Relaxed crystal structures

Fe3VN4 (P-43m), relaxed in PBEsol:
{"group": "P-43m", "cell": {"a": 4.228}, "sites": [["V", "1a", 0, 0, 0], ["Fe", "3c", 0, 0.5, 0.5], ["N", "4e", 0.256, 0.256, 0.256]]}

MgTi2VN4 (R-3m), relaxed in PBEsol:
{"group": "R-3m", "cell": {"a": 2.966, "c": 29.086}, "sites": [["V", "3a", 0, 0, 0], ["Mg", "3b", 0, 0, 0.5], ["Ti", "6c", 0, 0, 0.2523], ["N", "6c", 0, 0, 0.1204], ["N", "6c", 0, 0, 0.3732]]}
